Relaxed structures from a DFT study of an adlayer of cod on Ir(211)

They can include metastable forms and reference structures, such as a clean host or a free molecule. Learned potentials proposed many of the starting structures, and made any amorphous part.

A slab (C32H48Ir120), relaxed in rev-vdW-DF2 with the first 60 atoms held:
200
Lattice="13.643 0 0 -2.7286 13.3674 0 0 0 27.5" pbc="T T F"
Ir 6.822 0 6
Ir -0.273 1.337 6
Ir 6.276 2.674 6
Ir -0.819 4.01 6
Ir 5.73 5.347 6
Ir -1.364 6.684 6
Ir 5.184 8.02 6
Ir -1.91 9.357 6
Ir 4.639 10.694 6
Ir -2.456 12.031 6
Ir 2.183 0.446 6.788
Ir 8.732 1.782 6.788
Ir 1.637 3.119 6.788
Ir 8.186 4.456 6.788
Ir 1.091 5.792 6.788
Ir 7.64 7.129 6.788
Ir 0.546 8.466 6.788
Ir 7.094 9.803 6.788
Ir 0 11.139 6.788
Ir 6.549 12.476 6.788
Ir 11.187 0.891 7.575
Ir 4.093 2.228 7.575
Ir 10.642 3.565 7.575
Ir 3.547 4.901 7.575
Ir 10.096 6.238 7.575
Ir 3.002 7.575 7.575
Ir 9.55 8.912 7.575
Ir 2.456 10.248 7.575
Ir 9.004 11.585 7.575
Ir 1.91 12.922 7.575
Ir 0 0 8.363
Ir 6.549 1.337 8.363
Ir -0.546 2.674 8.363
Ir 6.003 4.01 8.363
Ir -1.091 5.347 8.363
Ir 5.457 6.684 8.363
Ir -1.637 8.02 8.363
Ir 4.912 9.357 8.363
Ir -2.183 10.694 8.363
Ir 4.366 12.031 8.363
Ir 9.004 0.446 9.151
Ir 1.91 1.782 9.151
Ir 8.459 3.119 9.151
Ir 1.364 4.456 9.151
Ir 7.913 5.792 9.151
Ir 0.819 7.129 9.151
Ir 7.367 8.466 9.151
Ir 0.273 9.803 9.151
Ir 6.822 11.139 9.151
Ir -0.273 12.476 9.151
Ir 4.366 0.891 9.938
Ir 10.914 2.228 9.938
Ir 3.82 3.565 9.938
Ir 10.369 4.901 9.938
Ir 3.274 6.238 9.938
Ir 9.823 7.575 9.938
Ir 2.729 8.912 9.938
Ir 9.277 10.248 9.938
Ir 2.183 11.585 9.938
Ir 8.732 12.922 9.938
Ir 13.342 1.333 10.719
Ir 6.239 2.668 10.728
Ir 12.803 4.002 10.706
Ir 5.698 5.332 10.712
Ir 12.252 6.682 10.704
Ir 5.154 8.015 10.711
Ir 11.696 9.352 10.705
Ir 4.619 10.693 10.709
Ir 11.151 12.034 10.713
Ir 4.064 13.359 10.715
Ir 0.514 8.455 11.443
Ir -0.031 11.139 11.444
Ir 2.163 0.446 11.458
Ir 8.705 1.777 11.463
Ir 1.614 3.111 11.471
Ir 8.161 4.448 11.452
Ir 1.083 5.787 11.45
Ir 7.609 7.13 11.451
Ir 7.078 9.8 11.468
Ir 6.528 12.471 11.465
Ir 11.199 0.886 12.312
Ir 4.095 2.217 12.346
Ir 10.656 3.559 12.283
Ir 3.569 4.882 12.328
Ir 10.099 6.24 12.271
Ir 3.02 7.601 12.305
Ir 9.556 8.929 12.309
Ir 2.456 10.238 12.27
Ir 9.006 11.6 12.335
Ir 1.917 12.918 12.315
Ir -0.003 0.011 13.119
Ir 6.538 1.324 13.104
Ir -0.546 2.673 13.139
Ir 6.02 4.015 13.136
Ir -1.078 5.337 13.052
Ir 5.454 6.673 13.101
Ir 11.999 8.025 13.125
Ir 4.921 9.374 13.068
Ir 11.44 10.703 13.077
Ir 4.381 12.03 13.142
Ir 8.424 3.077 13.744
Ir 0.786 7.109 13.748
Ir 0.189 9.81 13.713
Ir 8.98 0.45 13.784
Ir 1.865 1.768 13.782
Ir 1.347 4.471 13.788
Ir 7.861 5.821 13.753
Ir 7.363 8.452 13.798
Ir 6.799 11.124 13.786
Ir -0.323 12.458 13.77
Ir 10.289 4.893 14.529
Ir 2.059 11.528 14.488
Ir 4.295 0.831 14.606
Ir 10.811 2.269 14.591
Ir 3.743 3.534 14.625
Ir 3.172 6.268 14.553
Ir 9.738 7.485 14.567
Ir 9.272 10.241 14.605
Ir 8.662 12.925 14.613
Ir 2.611 8.902 14.69
H 5.212 8.46 15.38
H -1.216 6.211 15.453
H 8.369 3.575 15.919
H -1.853 12.056 15.867
H 6.802 2.221 16.017
C 11.6 5.731 16.005
C 4.292 8.492 15.988
H 11.293 9.612 16.138
H 0.33 8.751 16.17
C 9.301 4.102 16.251
H -0.587 4.24 16.303
H 3.333 13.199 16.291
C 5.401 0.698 16.446
H 1.557 1.884 16.373
C 3.968 7.093 16.386
H 4.944 10.44 16.413
C 10.547 10.388 16.35
H 4.906 6.527 16.549
C 10.663 6.807 16.45
C 1.385 8.69 16.474
H 1.327 10.817 16.45
H 6.681 11.213 16.493
H 9.87 0.319 16.639
H 12.062 1.127 16.624
C 10.308 3.043 16.58
C 2.953 3.489 16.646
C 2.041 9.969 16.572
C 11.99 0.036 16.651
C 4.036 0.377 16.742
C 4.347 3.809 16.697
H 2.284 4.358 16.669
H 4.528 4.88 16.716
H 11.203 7.728 16.747
C 11.242 11.664 16.75
C 7.919 12.917 16.654
H 7.896 5.602 16.751
H 9.222 8.812 16.841
C 9.266 9.899 16.762
H 1.108 12.67 16.773
C 6.192 1.901 16.88
C 12.253 4.694 16.915
H 1.025 6.669 16.929
H 9.828 2.15 17.027
C 4.466 9.629 16.984
C 2.245 2.261 17.161
C 8.806 5.181 17.218
C 7.365 11.648 17.244
C 1.614 7.492 17.371
C 10.449 12.803 17.381
H 0.251 0.258 17.535
C 5.465 3.111 17.457
C 11.408 3.557 17.501
H -1.608 11.372 17.471
H 6.921 1.557 17.642
H 6.243 3.875 17.621
C 9.734 6.352 17.57
C 3.048 6.99 17.598
C 3.164 10.186 17.559
C 3.09 1.105 17.683
H -0.883 5.232 17.744
C 8.296 10.544 17.732
H 12.083 2.738 17.802
H 5.173 9.33 17.784
H 3.274 11.261 17.775
H 9.111 7.185 17.936
H 1.584 2.593 17.988
H 2.993 5.948 17.953
H 2.384 0.347 18.061
H 7.639 9.739 18.104
H 6.718 11.943 18.095
H 8.478 4.685 18.156
H 10.917 3.888 18.438
H 10.383 6.073 18.424
H 3.524 7.556 18.422
H 1.146 7.711 18.353
H 10.116 12.512 18.392
H 5.085 2.868 18.465
H 2.895 9.699 18.514
H 3.657 1.439 18.567
H 8.86 10.892 18.615

A slab (C32H48Ir120), relaxed in rev-vdW-DF2 with the first 60 atoms held:
200
Lattice="13.643 0 0 -2.7286 13.3674 0 0 0 27.5" pbc="T T F"
Ir 6.822 0 6
Ir -0.273 1.337 6
Ir 6.276 2.674 6
Ir -0.819 4.01 6
Ir 5.73 5.347 6
Ir -1.364 6.684 6
Ir 5.184 8.02 6
Ir -1.91 9.357 6
Ir 4.639 10.694 6
Ir -2.456 12.031 6
Ir 2.183 0.446 6.788
Ir 8.732 1.782 6.788
Ir 1.637 3.119 6.788
Ir 8.186 4.456 6.788
Ir 1.091 5.792 6.788
Ir 7.64 7.129 6.788
Ir 0.546 8.466 6.788
Ir 7.094 9.803 6.788
Ir 0 11.139 6.788
Ir 6.549 12.476 6.788
Ir 11.187 0.891 7.575
Ir 4.093 2.228 7.575
Ir 10.642 3.565 7.575
Ir 3.547 4.901 7.575
Ir 10.096 6.238 7.575
Ir 3.002 7.575 7.575
Ir 9.55 8.912 7.575
Ir 2.456 10.248 7.575
Ir 9.004 11.585 7.575
Ir 1.91 12.922 7.575
Ir 0 0 8.363
Ir 6.549 1.337 8.363
Ir -0.546 2.674 8.363
Ir 6.003 4.01 8.363
Ir -1.091 5.347 8.363
Ir 5.457 6.684 8.363
Ir -1.637 8.02 8.363
Ir 4.912 9.357 8.363
Ir -2.183 10.694 8.363
Ir 4.366 12.031 8.363
Ir 9.004 0.446 9.151
Ir 1.91 1.782 9.151
Ir 8.459 3.119 9.151
Ir 1.364 4.456 9.151
Ir 7.913 5.792 9.151
Ir 0.819 7.129 9.151
Ir 7.367 8.466 9.151
Ir 0.273 9.803 9.151
Ir 6.822 11.139 9.151
Ir -0.273 12.476 9.151
Ir 4.366 0.891 9.938
Ir 10.914 2.228 9.938
Ir 3.82 3.565 9.938
Ir 10.369 4.901 9.938
Ir 3.274 6.238 9.938
Ir 9.823 7.575 9.938
Ir 2.729 8.912 9.938
Ir 9.277 10.248 9.938
Ir 2.183 11.585 9.938
Ir 8.732 12.922 9.938
Ir 6.8 -0.001 10.709
Ir 13.334 1.34 10.713
Ir 6.248 2.668 10.716
Ir 12.795 4.005 10.72
Ir 5.694 5.342 10.729
Ir 12.253 6.674 10.713
Ir 5.151 8.004 10.71
Ir 11.708 9.354 10.705
Ir 4.606 10.69 10.709
Ir 11.153 12.024 10.7
Ir 2.153 0.446 11.443
Ir -0.029 11.129 11.44
Ir 8.711 1.78 11.464
Ir 1.618 3.119 11.458
Ir 8.164 4.454 11.47
Ir 1.067 5.783 11.469
Ir 7.617 7.122 11.457
Ir 0.532 8.458 11.454
Ir 7.06 9.798 11.45
Ir 6.528 12.476 11.46
Ir 11.193 0.899 12.33
Ir 4.105 2.227 12.314
Ir 10.652 3.555 12.319
Ir 3.553 4.891 12.347
Ir 10.109 6.25 12.299
Ir 3.022 7.554 12.327
Ir 9.552 8.898 12.271
Ir 2.474 10.272 12.305
Ir 9.003 11.591 12.289
Ir 1.909 12.911 12.267
Ir 13.627 0.008 13.072
Ir 6.567 1.34 13.145
Ir -0.547 2.683 13.121
Ir 6.003 4.005 13.105
Ir -1.093 5.347 13.14
Ir 5.472 6.69 13.142
Ir -1.629 8.012 13.059
Ir 4.901 9.348 13.096
Ir -2.176 10.692 13.12
Ir 4.368 12.049 13.069
Ir 0.244 9.786 13.748
Ir -0.354 12.482 13.712
Ir 8.983 0.425 13.78
Ir 1.862 1.761 13.768
Ir 8.441 3.122 13.786
Ir 1.319 4.44 13.78
Ir 7.894 5.788 13.753
Ir 0.807 7.14 13.787
Ir 7.305 8.49 13.761
Ir 6.798 11.124 13.776
Ir 4.245 0.832 14.483
Ir 9.187 10.227 14.487
Ir 10.848 2.206 14.609
Ir 3.75 3.502 14.605
Ir 10.273 4.925 14.582
Ir 3.195 6.203 14.627
Ir 2.629 8.939 14.554
Ir 8.732 12.888 14.588
Ir 9.759 7.583 14.676
Ir 2.062 11.574 14.7
H 4.662 11.143 15.39
H -1.495 8.548 15.572
H 0.365 1.254 15.878
H 7.822 6.106 15.944
H 6.236 4.89 16.02
C 3.741 11.162 15.998
C 11.324 8.056 16.109
H 10.774 12.184 16.098
H 10.501 10.013 16.206
H -0.219 11.376 16.173
H 5.512 2.493 16.291
H -1.073 6.383 16.329
C 8.762 6.593 16.305
C 10.026 12.956 16.324
C 4.848 3.357 16.446
H 1.002 4.538 16.367
C 10.23 8.946 16.406
C 3.429 9.757 16.388
H 4.372 13.114 16.441
H 3.485 0.087 16.47
H 8.897 0.398 16.466
H 4.371 9.195 16.542
C 0.835 11.327 16.482
H 11.538 3.685 16.64
C 9.743 5.502 16.602
C 2.395 6.145 16.646
C 1.474 12.613 16.592
C 10.124 2.109 16.656
C 11.465 2.597 16.657
H 9.343 2.873 16.659
C 3.483 3.033 16.735
C 3.788 6.468 16.704
H 1.724 7.013 16.669
H 3.969 7.539 16.729
C 8.743 12.456 16.725
C 13.448 0.856 16.75
H 3.286 1.957 16.759
H 8.696 11.362 16.787
C 5.633 4.562 16.884
H 7.401 8.097 16.942
H 0.494 9.301 16.933
H 9.229 4.613 17.015
C 11.851 6.934 16.966
C 3.902 12.294 17.004
C 9.575 0.828 17.225
C 1.689 4.914 17.157
C 8.313 7.622 17.346
C 12.652 1.992 17.382
C 1.074 10.129 17.376
H 0.588 0.553 17.478
H -0.274 2.813 17.541
C 4.901 5.765 17.468
H 6.367 4.219 17.643
C 10.854 5.934 17.557
H 5.676 6.528 17.645
C 9.344 8.722 17.616
C 2.513 9.64 17.602
C 2.593 12.834 17.581
C 2.532 3.754 17.675
C 7.775 13.086 17.707
H 5.422 0.542 17.803
H -1.194 7.384 17.788
H 4.61 11.996 17.803
H 11.418 5.059 17.916
H 8.828 9.655 17.887
H 1.825 2.995 18.046
H 1.027 5.241 17.985
H 2.469 8.597 17.953
H 8.921 1.109 18.076
H 7.117 12.278 18.069
H 8.024 7.104 18.282
H 12.317 1.696 18.392
H 2.984 10.209 18.426
H 0.605 10.341 18.359
H 4.513 5.512 18.471
H 10.377 6.354 18.463
H 9.987 8.465 18.476
H 2.329 12.34 18.533
H 11.068 0.057 18.594
H 3.096 4.083 18.565

A slab (C32H48Ir120), relaxed in rev-vdW-DF2 with the first 60 atoms held:
200
Lattice="13.643 0 0 -2.7286 13.3674 0 0 0 27.5" pbc="T T F"
Ir 6.822 0 6
Ir -0.273 1.337 6
Ir 6.276 2.674 6
Ir -0.819 4.01 6
Ir 5.73 5.347 6
Ir -1.364 6.684 6
Ir 5.184 8.02 6
Ir -1.91 9.357 6
Ir 4.639 10.694 6
Ir -2.456 12.031 6
Ir 2.183 0.446 6.788
Ir 8.732 1.782 6.788
Ir 1.637 3.119 6.788
Ir 8.186 4.456 6.788
Ir 1.091 5.792 6.788
Ir 7.64 7.129 6.788
Ir 0.546 8.466 6.788
Ir 7.094 9.803 6.788
Ir 0 11.139 6.788
Ir 6.549 12.476 6.788
Ir 11.187 0.891 7.575
Ir 4.093 2.228 7.575
Ir 10.642 3.565 7.575
Ir 3.547 4.901 7.575
Ir 10.096 6.238 7.575
Ir 3.002 7.575 7.575
Ir 9.55 8.912 7.575
Ir 2.456 10.248 7.575
Ir 9.004 11.585 7.575
Ir 1.91 12.922 7.575
Ir 0 0 8.363
Ir 6.549 1.337 8.363
Ir -0.546 2.674 8.363
Ir 6.003 4.01 8.363
Ir -1.091 5.347 8.363
Ir 5.457 6.684 8.363
Ir -1.637 8.02 8.363
Ir 4.912 9.357 8.363
Ir -2.183 10.694 8.363
Ir 4.366 12.031 8.363
Ir 9.004 0.446 9.151
Ir 1.91 1.782 9.151
Ir 8.459 3.119 9.151
Ir 1.364 4.456 9.151
Ir 7.913 5.792 9.151
Ir 0.819 7.129 9.151
Ir 7.367 8.466 9.151
Ir 0.273 9.803 9.151
Ir 6.822 11.139 9.151
Ir -0.273 12.476 9.151
Ir 4.366 0.891 9.938
Ir 10.914 2.228 9.938
Ir 3.82 3.565 9.938
Ir 10.369 4.901 9.938
Ir 3.274 6.238 9.938
Ir 9.823 7.575 9.938
Ir 2.729 8.912 9.938
Ir 9.277 10.248 9.938
Ir 2.183 11.585 9.938
Ir 8.732 12.922 9.938
Ir 13.346 1.334 10.712
Ir 6.245 2.671 10.712
Ir 12.794 4.002 10.703
Ir 5.702 5.343 10.719
Ir 12.244 6.684 10.719
Ir 5.158 8.012 10.704
Ir 11.703 9.347 10.721
Ir 4.606 10.688 10.717
Ir 11.162 12.022 10.715
Ir 4.061 13.36 10.699
Ir 1.068 5.786 11.445
Ir 2.159 0.448 11.471
Ir 8.699 1.777 11.451
Ir 1.61 3.114 11.46
Ir 8.163 4.454 11.46
Ir 7.621 7.123 11.465
Ir 0.529 8.462 11.452
Ir 7.076 9.804 11.473
Ir -0.024 11.13 11.458
Ir 6.516 12.468 11.458
Ir 11.191 0.875 12.27
Ir 4.104 2.249 12.287
Ir 10.642 3.566 12.293
Ir 3.551 4.895 12.326
Ir 10.107 6.237 12.332
Ir 3.006 7.578 12.304
Ir 9.567 8.893 12.318
Ir 2.478 10.226 12.314
Ir 9.026 11.596 12.292
Ir 1.923 12.922 12.275
Ir 6.526 1.335 13.118
Ir -0.537 2.676 13.125
Ir 6.003 4.002 13.079
Ir 12.54 5.34 13.085
Ir 5.474 6.69 13.139
Ir -1.625 8.027 13.137
Ir 4.92 9.336 13.067
Ir -2.174 10.687 13.138
Ir 4.36 12.048 13.101
Ir -2.723 13.353 13.069
Ir 0.773 7.09 13.736
Ir 8.934 0.466 13.757
Ir 1.895 1.789 13.756
Ir 8.428 3.097 13.776
Ir 1.304 4.467 13.768
Ir 7.888 5.768 13.775
Ir 7.352 8.467 13.78
Ir 0.241 9.8 13.763
Ir 6.804 11.134 13.753
Ir -0.278 12.47 13.787
Ir 10.824 2.2 14.486
Ir 3.172 6.222 14.524
Ir 2.064 11.559 14.547
Ir 4.281 0.864 14.555
Ir 10.344 4.852 14.589
Ir 9.739 7.541 14.613
Ir 9.192 10.263 14.57
Ir 3.749 3.541 14.738
Ir 2.658 8.907 14.736
Ir 8.645 12.913 14.667
H 4.732 10.552 15.36
H 0.053 0.555 15.647
H 6.208 4.244 15.668
H 1.786 1.978 15.916
H -0.839 6.545 15.932
H 6.676 11.332 15.86
C 3.946 10.146 16.01
C 12.872 0.036 16.154
H 11.984 1.967 16.246
C 5.373 3.767 16.198
H 12.313 4.111 16.175
H 0.536 8.163 16.234
C 7.598 11.866 16.238
H 6.557 2.031 16.291
C 2.75 2.413 16.306
C 11.734 0.884 16.417
C 11.562 4.887 16.374
H 4.575 5.732 16.379
H 7.649 5.72 16.427
C 3.059 11.285 16.405
H -2.229 11.751 16.394
C 1.446 8.693 16.538
H 5.452 8.74 16.502
C 3.676 1.258 16.555
C 4.326 4.669 16.567
H 2.348 6.762 16.587
C 8.93 7.41 16.629
H 8.155 8.182 16.61
C 8.597 10.803 16.576
H 3.629 12.221 16.559
C 10.259 4.399 16.722
C 2.593 7.844 16.68
C 10.271 7.898 16.691
H 10.337 8.986 16.699
H 10.199 3.305 16.769
C 12.249 6.154 16.808
H 6.165 13.333 16.813
H 3.125 0.357 16.887
H 0.215 10.368 16.87
C 5.857 2.559 16.964
H 1.449 3.933 17.038
C 4.63 9.25 17.039
H 8.093 9.907 16.982
C 10.667 12.283 17.014
C 8.343 6.137 17.184
C 7.067 12.877 17.258
C 2.332 3.385 17.412
C 11.446 7.289 17.434
C 1.091 9.911 17.364
C 4.833 1.549 17.5
H -0.611 5.858 17.538
C 10.794 0.628 17.582
H -1.479 8.108 17.611
C 3.711 8.186 17.643
C 2.142 11.01 17.587
C 9.669 11.263 17.566
H 5.369 0.612 17.722
C 9.259 5.022 17.678
H 10.247 1.549 17.833
H 6.471 2.932 17.811
C 3.425 4.402 17.759
H 5.098 9.874 17.828
H 4.292 7.284 17.89
H 10.238 10.397 17.94
H 1.611 11.932 17.875
H -2.41 12.734 17.856
H 8.596 4.21 18.021
H 7.695 6.434 18.035
H 2.963 5.34 18.104
H 6.744 12.347 18.176
H 2.009 2.817 18.307
H 11.096 6.987 18.437
H 0.735 9.551 18.351
H 11.399 0.378 18.471
H 4.419 1.893 18.468
H 2.784 10.751 18.452
H 9.154 11.668 18.458
H 4.049 4.043 18.596
H 9.8 5.361 18.58
H 3.262 8.534 18.591

A slab (C32H48Ir120), relaxed in rev-vdW-DF2 with the first 60 atoms held:
200
Lattice="13.643 0 0 -2.7286 13.3674 0 0 0 27.5" pbc="T T F"
Ir 6.822 0 6
Ir -0.273 1.337 6
Ir 6.276 2.674 6
Ir -0.819 4.01 6
Ir 5.73 5.347 6
Ir -1.364 6.684 6
Ir 5.184 8.02 6
Ir -1.91 9.357 6
Ir 4.639 10.694 6
Ir -2.456 12.031 6
Ir 2.183 0.446 6.788
Ir 8.732 1.782 6.788
Ir 1.637 3.119 6.788
Ir 8.186 4.456 6.788
Ir 1.091 5.792 6.788
Ir 7.64 7.129 6.788
Ir 0.546 8.466 6.788
Ir 7.094 9.803 6.788
Ir 0 11.139 6.788
Ir 6.549 12.476 6.788
Ir 11.187 0.891 7.575
Ir 4.093 2.228 7.575
Ir 10.642 3.565 7.575
Ir 3.547 4.901 7.575
Ir 10.096 6.238 7.575
Ir 3.002 7.575 7.575
Ir 9.55 8.912 7.575
Ir 2.456 10.248 7.575
Ir 9.004 11.585 7.575
Ir 1.91 12.922 7.575
Ir 0 0 8.363
Ir 6.549 1.337 8.363
Ir -0.546 2.674 8.363
Ir 6.003 4.01 8.363
Ir -1.091 5.347 8.363
Ir 5.457 6.684 8.363
Ir -1.637 8.02 8.363
Ir 4.912 9.357 8.363
Ir -2.183 10.694 8.363
Ir 4.366 12.031 8.363
Ir 9.004 0.446 9.151
Ir 1.91 1.782 9.151
Ir 8.459 3.119 9.151
Ir 1.364 4.456 9.151
Ir 7.913 5.792 9.151
Ir 0.819 7.129 9.151
Ir 7.367 8.466 9.151
Ir 0.273 9.803 9.151
Ir 6.822 11.139 9.151
Ir -0.273 12.476 9.151
Ir 4.366 0.891 9.938
Ir 10.914 2.228 9.938
Ir 3.82 3.565 9.938
Ir 10.369 4.901 9.938
Ir 3.274 6.238 9.938
Ir 9.823 7.575 9.938
Ir 2.729 8.912 9.938
Ir 9.277 10.248 9.938
Ir 2.183 11.585 9.938
Ir 8.732 12.922 9.938
Ir 13.342 1.328 10.719
Ir 6.239 2.669 10.721
Ir 12.802 3.997 10.699
Ir 5.704 5.339 10.711
Ir 12.245 6.681 10.712
Ir 5.168 8.017 10.706
Ir 11.702 9.355 10.71
Ir 4.613 10.69 10.719
Ir 11.16 12.025 10.729
Ir 4.06 13.351 10.716
Ir 8.701 1.769 11.442
Ir 8.163 4.454 11.448
Ir 1.067 5.788 11.45
Ir 2.168 0.435 11.464
Ir 1.618 3.103 11.459
Ir 7.624 7.129 11.456
Ir 0.506 8.467 11.468
Ir 7.078 9.797 11.464
Ir -0.017 11.134 11.483
Ir 6.528 12.463 11.461
Ir 3.02 7.585 12.248
Ir 11.188 0.89 12.319
Ir 4.091 2.238 12.341
Ir 10.639 3.568 12.269
Ir 3.553 4.901 12.299
Ir 10.113 6.221 12.314
Ir 9.557 8.935 12.33
Ir 2.445 10.234 12.284
Ir 9.017 11.603 12.347
Ir 1.908 12.934 12.313
Ir -1.081 5.318 13.047
Ir 0.009 0.003 13.131
Ir 6.527 1.317 13.095
Ir -0.535 2.669 13.134
Ir 6.014 4.014 13.129
Ir 5.475 6.679 13.114
Ir 11.993 8.03 13.098
Ir 4.926 9.363 13.099
Ir -2.175 10.688 13.102
Ir 4.348 12.026 13.142
Ir 8.395 3.078 13.716
Ir 0.781 7.096 13.742
Ir 8.943 0.442 13.759
Ir 1.878 1.769 13.792
Ir 1.324 4.444 13.762
Ir 7.87 5.793 13.763
Ir 7.347 8.448 13.8
Ir 6.785 11.119 13.777
Ir -0.3 12.483 13.779
Ir 0.257 9.735 13.894
Ir 10.801 2.217 14.501
Ir 3.186 6.229 14.468
Ir 2.755 8.894 14.54
Ir 4.327 0.888 14.621
Ir 3.752 3.592 14.605
Ir 9.707 7.5 14.573
Ir 9.227 10.253 14.613
Ir 2.074 11.516 14.563
Ir 8.613 12.936 14.612
Ir 10.296 4.872 14.669
H -1.261 6.439 15.306
H 6.801 2.603 15.835
C 11.629 5.978 15.959
H -2.037 12.126 15.989
H 4.872 8.783 16.146
C 0.332 9.667 16.073
H -0.72 9.985 16.139
H 8.3 3.877 16.181
H -0.055 7.575 16.154
H 6.172 0.159 16.326
H -0.43 4.618 16.315
H 11.091 9.669 16.293
C 5.505 1.028 16.43
H 10.105 2.492 16.398
H 3.544 6.873 16.37
C 10.71 7.052 16.437
C 2.947 7.838 16.41
C 3.817 8.995 16.369
C 10.348 10.458 16.438
C 1.215 10.838 16.417
H 6.44 11.314 16.391
H 9.697 0.404 16.546
H 1.6 2.189 16.523
C 10.39 3.588 16.486
C 9.206 4.419 16.474
H 4.598 5.195 16.544
H 11.897 1.185 16.644
C 3.017 3.777 16.637
C 4.41 4.118 16.618
H 2.333 4.636 16.617
H 0.515 11.658 16.643
C 7.733 12.986 16.602
C 11.81 0.093 16.675
H 11.262 7.981 16.663
H 4.19 11.042 16.704
C 4.161 0.706 16.797
C 6.284 2.27 16.756
C 0.413 8.328 16.812
H 8.999 8.883 16.842
C 9.044 9.969 16.768
C 12.376 5.039 16.904
C 11.04 11.73 16.856
H 1.297 13.01 16.921
H 7.952 6.016 17.006
C 2.343 2.579 17.25
C 3.649 10.23 17.222
C 7.12 11.729 17.164
C 1.736 7.725 17.314
C 5.55 3.454 17.374
C 11.53 3.879 17.438
C 8.862 5.544 17.42
H 7.093 1.972 17.456
H 6.308 4.237 17.533
H 1.542 6.655 17.499
C 10.227 12.862 17.469
H 12.159 2.985 17.567
C 2.235 10.73 17.558
H -1.835 11.438 17.602
H 0.025 0.315 17.667
C 3.21 1.426 17.739
H -0.819 5.619 17.735
C 9.899 6.642 17.664
H -0.261 8.396 17.692
C 8.01 10.604 17.678
H 7.325 9.796 17.99
H 2.368 11.739 17.984
H 6.457 12.038 17.997
H 2.51 0.657 18.111
H 1.748 2.939 18.114
H 9.385 7.509 18.107
H 4.193 10.063 18.175
H 2.007 8.149 18.295
H 5.193 3.184 18.382
H 11.107 4.11 18.432
H 8.566 5.1 18.393
H 10.625 6.314 18.433
H 1.794 10.132 18.374
H 9.844 12.556 18.458
H 3.781 1.748 18.627
H 8.519 10.929 18.603
